Relaxed point defects in Cd4OS3 (Pmn21)

Each is one defect in a periodic cell, named by the atoms that it adds and removes. Nearby atoms may have rearranged, and its site needn't be the most stable one. Unless it was free, the lattice is the bulk crystal's, which may come from another functional.

Ge in place of one S atom (Cd24GeO6S17, charge -2), loosely relaxed in r2SCAN:
48
Lattice="0 6.9588 -6.5066 8.0312 0 -6.5066 -8.0312 -6.9588 -6.5066" pbc="T T T"
Cd 0.008 -1.123 -16.65
Cd 2.15 2.241 -16.251
S -2.006 -2.378 -15.572
Ge -0.015 1.133 -15.591
Cd -3.933 1.285 -13.381
Cd 3.944 1.268 -13.354
Cd 1.799 -2.209 -13.083
Cd 0.033 0.744 -13.113
Cd -1.82 -2.204 -13.041
Cd 6.189 4.689 -13.013
Cd 0.016 -6.071 -12.812
S -2.026 -4.623 -12.331
S -4.007 -1.049 -12.328
O 0.001 -1.299 -12.184
S -1.928 2.293 -12.236
S 1.965 2.292 -12.201
Cd -0.021 -1.305 -10.002
Cd 4.013 -0.86 -9.807
Cd -4.142 -0.785 -9.787
Cd 4.138 6.095 -9.755
Cd -5.9 -4.78 -9.72
Cd -2.155 -4.675 -9.712
Cd -2.127 2.237 -9.734
Cd 5.885 2.182 -9.723
Cd 2.213 2.253 -9.708
O -4.055 -5.755 -9.072
S -6.007 -2.359 -9.098
S 2.087 4.698 -9.052
S -2.159 -2.166 -9.019
S 2.083 -2.218 -8.986
S 0.043 1.079 -9.031
O 4.025 1.196 -9.03
O -3.964 1.272 -9.035
S -2.042 4.683 -9.049
Cd 4.018 1.213 -6.824
Cd -1.859 -2.265 -6.495
Cd 1.832 -2.27 -6.465
Cd -0.012 0.858 -6.511
Cd 1.877 4.711 -6.51
S -5.97 -4.62 -5.853
O 0.01 5.667 -5.893
O -0.011 -1.224 -5.77
S -4.04 -1.068 -5.822
S 4.021 -1.104 -5.791
S -2.001 2.252 -5.773
S 1.972 2.262 -5.779
Cd 0.02 -1.239 -3.555
S -0.014 1.033 -2.44

Ge in place of one S atom (Cd24GeO6S17), relaxed in r2SCAN:
48
Lattice="0 6.9588 -6.5066 8.0312 0 -6.5066 -8.0312 -6.9588 -6.5066" pbc="T T T"
Cd -0.635 -0.889 -16.857
Cd 2.418 2.209 -16.494
S -2.107 -2.379 -15.463
Ge 0.688 0.739 -15.275
Cd -3.914 1.242 -13.352
Cd 3.945 1.299 -13.394
Cd 0.025 -5.998 -13.117
Cd 6.09 4.729 -13.127
Cd 1.741 -2.105 -13.033
Cd -1.874 -2.219 -12.915
Cd -0.008 0.855 -12.807
S -1.951 -4.668 -12.267
S -4.041 -1.041 -12.237
S -1.965 2.32 -12.205
O -0.076 -1.259 -12.104
S 2.028 2.349 -12.144
Cd -0.111 -1.434 -9.918
Cd -5.766 -4.992 -9.828
Cd 3.92 -0.849 -9.843
Cd 5.817 2.223 -9.826
Cd -1.889 -5.187 -9.731
Cd -3.992 -0.919 -9.68
Cd -1.996 2.235 -9.664
Cd 3.944 5.945 -9.707
Cd 2.203 2.256 -9.645
O -3.95 -5.839 -9.055
S 2.062 -2.369 -9.053
O -3.807 1.189 -9.061
S -2.165 -2.632 -9.039
S -6.4 -1.549 -9.035
S 0.086 0.954 -9.008
O 4.036 1.192 -9.017
S 1.919 4.673 -8.932
Cd 4.053 1.252 -6.815
Cd 1.824 -2.256 -6.519
Cd -1.869 -2.24 -6.522
Cd 0.013 0.905 -6.471
Cd 1.789 4.823 -6.378
S -5.994 -4.562 -6.02
S -4.039 -1.045 -5.867
O -0.124 5.812 -5.94
O -0.017 -1.207 -5.828
S 3.973 -1.059 -5.756
S -1.991 2.32 -5.839
S 2.008 2.36 -5.766
Cd -0.033 -1.246 -3.622
S -2.101 -2.246 -2.618
S 0.009 1.122 -2.641

Ge in place of one S atom (Cd24GeO6S17, charge +2), relaxed in r2SCAN:
48
Lattice="0 6.9588 -6.5066 8.0312 0 -6.5066 -8.0312 -6.9588 -6.5066" pbc="T T T"
Cd 0.09 -1.219 -16.706
S 0.158 1.367 -16.301
S -1.974 -2.099 -15.519
Cd 2.251 2.383 -15.361
Cd -3.928 1.052 -13.494
Cd 4.14 1.011 -13.131
Cd -1.987 -1.951 -12.978
Cd 6.207 4.531 -13.039
Cd 1.583 -2.314 -12.743
S 2.051 2.368 -12.458
S -1.815 -4.413 -12.356
Cd -0.068 1.1 -12.329
S -4.257 -1.018 -12.206
O -0.159 -1.024 -12.195
S -2.224 2.339 -12.237
Ge 0.524 -4.648 -11.935
Cd -0.075 -1.293 -9.988
Cd 4.04 6.112 -9.871
Cd -5.892 -4.624 -9.791
Cd -2.304 -4.575 -9.821
Cd 4.1 -0.817 -9.759
Cd 2.292 2.277 -9.798
Cd 5.947 2.411 -9.691
Cd -4.186 -0.864 -9.634
Cd -2.24 2.243 -9.642
S 0.051 1.155 -9.182
O -4.04 -5.706 -9.112
O 4.124 1.287 -9.098
S -2.013 4.674 -9.05
S 2.067 4.706 -9.123
S -2.146 -2.229 -8.982
S 2.053 -2.118 -8.984
O -3.992 1.179 -8.852
S -6.109 -2.295 -8.823
Cd -7.545 -6.68 -6.912
Cd 4.285 1.175 -6.91
Cd 0.092 0.875 -6.604
Cd 1.908 4.406 -6.602
Cd -1.901 -2.204 -6.465
Cd 1.904 -2.051 -6.447
O -0.033 -1.216 -5.874
S 4.168 -1.091 -5.851
O 0.075 5.387 -5.858
S 2.195 2.08 -5.817
S -4.171 -1.271 -5.727
S -1.896 2.165 -5.724
Cd -0.017 -1.288 -3.68
S 0.023 1.048 -2.731

Ge in place of one S atom (Cd24GeO6S17, charge +4), loosely relaxed in r2SCAN:
48
Lattice="0 6.9588 -6.5066 8.0312 0 -6.5066 -8.0312 -6.9588 -6.5066" pbc="T T T"
Cd 2.596 2.499 -16.358
S -1.789 -2.086 -15.551
Ge 0.014 -0.541 -14.92
Cd -4.018 1.221 -13.311
Cd 4.122 1.3 -13.3
Cd 6.073 4.851 -13.314
O 0.02 -1.066 -13.092
Cd -1.905 -2.296 -12.916
Cd 1.962 -2.31 -12.947
Cd -0.003 -6.195 -12.835
S -3.982 -1.074 -12.283
S -2.001 2.297 -12.315
S 2.078 2.361 -12.33
S -1.922 -4.67 -12.195
Cd 0.068 0.957 -12.155
Cd 4.179 6.178 -9.864
Cd -2.567 -4.427 -9.847
Cd -4.132 -0.777 -9.787
Cd -2.124 2.288 -9.757
Cd 2.289 2.398 -9.8
Cd 3.925 -0.714 -9.711
Cd 5.82 2.231 -9.662
Cd -5.95 -4.805 -9.618
Cd -0.108 -1.316 -9.352
S 0.085 1.155 -9.163
S 2.135 4.829 -9.233
S -6.244 -2.102 -9.072
O -4.067 -5.703 -9.005
O -3.926 1.249 -8.989
S 2.071 -2.256 -8.909
O 3.995 1.34 -8.936
S -2.281 -2.225 -8.808
Cd 1.962 4.84 -6.767
Cd 3.963 1.373 -6.733
Cd 0.019 0.987 -6.537
Cd 1.844 -2.148 -6.323
Cd -1.904 -2.177 -6.214
O 0.003 5.592 -6.031
S 4.037 -0.966 -5.852
O -0.023 -1.086 -5.827
S -6.081 -4.699 -5.716
S -4.091 -0.97 -5.733
S -1.891 2.481 -5.697
S 1.911 2.476 -5.66
Cd -0.016 4.2 -4.379
Cd 0.014 -1.077 -3.592
S -2.086 -2.206 -2.773
S -0.077 1.15 -2.367

Ge in place of one S atom (Cd24GeO6S17, charge +1, atomic moments summing to 0.6 μB), loosely relaxed in r2SCAN:
48
Lattice="0 6.9588 -6.5066 8.0312 0 -6.5066 -8.0312 -6.9588 -6.5066" pbc="T T T"
Cd -0.658 -0.914 -16.818
Cd 2.568 2.356 -16.434
S 1.6 -1.339 -15.474
S -2.099 -2.406 -15.44
Ge 0.662 0.853 -15.294
Cd -3.977 1.205 -13.359
Cd 4.027 1.256 -13.379
Cd 0.018 -6.012 -13.115
Cd 6.103 4.722 -13.121
Cd 1.769 -2.138 -13.001
Cd -1.897 -2.229 -12.901
Cd 0.075 0.895 -12.57
S -1.973 2.288 -12.281
S -1.941 -4.676 -12.247
O -0.069 -1.239 -12.154
S -4.069 -1.068 -12.234
S 2.094 2.345 -12.168
Cd -5.755 -5.136 -9.939
Cd -0.145 -1.458 -9.95
Cd 3.949 -0.839 -9.846
Cd 5.854 2.204 -9.837
Cd -1.941 -5.176 -9.726
Cd -3.983 -0.903 -9.696
Cd -1.98 2.25 -9.716
Cd 3.941 5.884 -9.696
Cd 2.227 2.25 -9.636
O -3.961 -5.888 -9.052
S -2.192 -2.624 -9.051
S 0.082 0.945 -9.082
O -3.795 1.208 -9.062
S 2.041 -2.3 -9.039
O 4.061 1.194 -9.029
S 1.89 4.656 -8.942
Cd 4.087 1.236 -6.829
Cd -1.847 -2.251 -6.541
Cd 1.842 -2.236 -6.501
Cd 0.02 0.878 -6.534
Cd 1.759 4.8 -6.389
S -6.016 -4.588 -5.912
S -4.021 -1.078 -5.865
O -0.128 5.815 -5.891
O -0.013 -1.217 -5.838
S -1.944 2.311 -5.841
S 2.012 2.329 -5.83
S 3.992 -1.062 -5.744
Cd -0.055 -1.245 -3.632
S -2.105 -2.262 -2.613
S 0.03 1.108 -2.622

Ge in place of one S atom (Cd24GeO6S17, charge +3, atomic moments summing to 0.6 μB), relaxed in r2SCAN:
48
Lattice="0 6.9588 -6.5066 8.0312 0 -6.5066 -8.0312 -6.9588 -6.5066" pbc="T T T"
Cd 0.055 -1.24 -16.673
S 0.154 1.354 -16.339
S -1.996 -2.086 -15.489
Cd 2.255 2.334 -15.331
Cd -3.805 1.043 -13.502
Cd 4.184 0.995 -13.105
Cd -2.016 -1.968 -12.953
Cd 6.173 4.493 -13.023
Cd 1.636 -2.176 -12.887
S 2.061 2.328 -12.478
S -1.85 -4.465 -12.363
Cd -0.035 1.034 -12.255
O -0.141 -1.117 -12.168
S -4.264 -0.986 -12.196
S -2.152 2.333 -12.215
Ge 0.44 -4.613 -11.91
Cd -0.07 -1.299 -9.937
Cd 4.018 6.104 -9.875
Cd -5.845 -4.625 -9.785
Cd -2.317 -4.581 -9.817
Cd 2.275 2.301 -9.811
Cd 4.09 -0.826 -9.744
Cd 5.889 2.439 -9.677
Cd -4.141 -0.834 -9.641
Cd -2.239 2.284 -9.624
S 0.048 1.156 -9.198
O -4.031 -5.721 -9.104
O 4.094 1.289 -9.102
S 2.044 4.721 -9.111
S -2.145 -2.251 -8.985
S 2.061 -2.169 -9.016
S -1.986 4.716 -9.029
S -6.083 -2.28 -8.887
O -3.957 1.183 -8.821
Cd 4.173 1.148 -6.925
Cd 0.11 0.874 -6.635
Cd 1.904 4.457 -6.589
Cd -1.865 -2.221 -6.473
Cd 1.895 -2.088 -6.471
O -0.014 -1.204 -5.88
S 4.148 -1.104 -5.851
S 2.159 2.128 -5.801
O 0.042 5.437 -5.835
S -4.133 -1.3 -5.712
S -1.858 2.152 -5.689
Cd -0.007 -1.247 -3.698
S 0.024 1.128 -2.717
Cd 0.199 0.203 -0.507

Ge in place of one S atom (Cd24GeO6S17, charge -1, atomic moments summing to 0.6 μB), relaxed in r2SCAN:
48
Lattice="0 6.9588 -6.5066 8.0312 0 -6.5066 -8.0312 -6.9588 -6.5066" pbc="T T T"
Cd -0.005 -1.185 -16.606
Cd 2.151 2.194 -16.246
S -2.021 -2.302 -15.549
S -0.07 1.072 -15.461
Cd -4.066 1.19 -13.478
Cd 4.001 1.258 -13.305
Cd 0.167 -6.248 -13.055
Cd -1.738 -2.27 -13.009
Cd 1.861 -2.22 -12.994
Cd -0.056 0.936 -12.952
Cd 6.173 4.656 -13.001
S -1.853 -4.719 -12.354
S -3.925 -1.127 -12.352
O 0.009 -1.142 -12.272
S -2.07 2.301 -12.271
S 1.967 2.303 -12.237
Cd 0.029 -1.252 -10.074
Cd -2.141 -4.698 -9.82
Cd -4 -0.822 -9.827
Cd 4.032 6.049 -9.797
Cd 3.989 -0.884 -9.731
Cd -2.206 2.243 -9.736
Cd 2.169 2.231 -9.7
Cd 5.844 2.225 -9.718
Cd -5.844 -4.676 -9.642
O -3.967 -5.767 -9.177
S -5.984 -2.199 -9.088
S -2.045 -2.275 -9.043
S 2.028 -2.278 -8.955
S -0.019 1.087 -9.028
O -4.001 1.211 -8.98
O 4.004 1.211 -9.005
S -2.041 4.673 -9.028
S 2.037 4.675 -9.008
Cd 4.064 1.255 -6.79
Cd -1.871 -2.236 -6.495
Cd 1.825 -2.228 -6.455
Cd 0.023 0.875 -6.486
Cd 1.895 4.691 -6.443
Ge -6.039 -4.639 -5.763
O -0.022 -1.22 -5.783
S 4.029 -1.095 -5.817
S -3.988 -1.023 -5.756
S -1.973 2.26 -5.75
O -0.013 5.609 -5.793
S 2.016 2.256 -5.728
Cd -0.003 -1.25 -3.578
S -0.014 1.069 -2.587
